Relaxed structures from a DFT study of a free-standing 0.83 nm diameter [110] nanowire of Ta (Im-3m); 14 atoms per repeat

They can include metastable forms, forms that only their symmetry keeps from distorting, and reference structures, such as a clean host or a free molecule. Many lattices were held, and may come from another functional.

A wire (14 Ta atoms), relaxed in PBEsol:
14
Lattice="4.6793 0 0 0 19.3 0 0 -9.65 16.7143" pbc="T F F"
Ta 2.34 4.093 6.103
Ta 0 5.557 6.103
Ta 0 2.465 6.26
Ta 2.34 7.185 6.26
Ta 0 1.048 8.357
Ta 2.34 2.433 8.357
Ta 0 4.059 8.357
Ta 2.34 5.591 8.357
Ta 0 7.217 8.357
Ta 2.34 8.602 8.357
Ta 0 2.465 10.455
Ta 2.34 7.185 10.455
Ta 2.34 4.093 10.611
Ta 0 5.557 10.611

A wire (14 Ta atoms), relaxed in r2SCAN:
14
Lattice="4.6793 0 0 0 19.3 0 0 -9.65 16.7143" pbc="T F F"
Ta 2.34 4.091 6.08
Ta 0 5.559 6.08
Ta 0 2.43 6.246
Ta 2.34 7.22 6.246
Ta 0 1.012 8.357
Ta 2.34 2.418 8.357
Ta 0 4.042 8.357
Ta 2.34 5.608 8.357
Ta 0 7.232 8.357
Ta 2.34 8.638 8.357
Ta 0 2.43 10.468
Ta 2.34 7.22 10.468
Ta 2.34 4.091 10.635
Ta 0 5.559 10.635
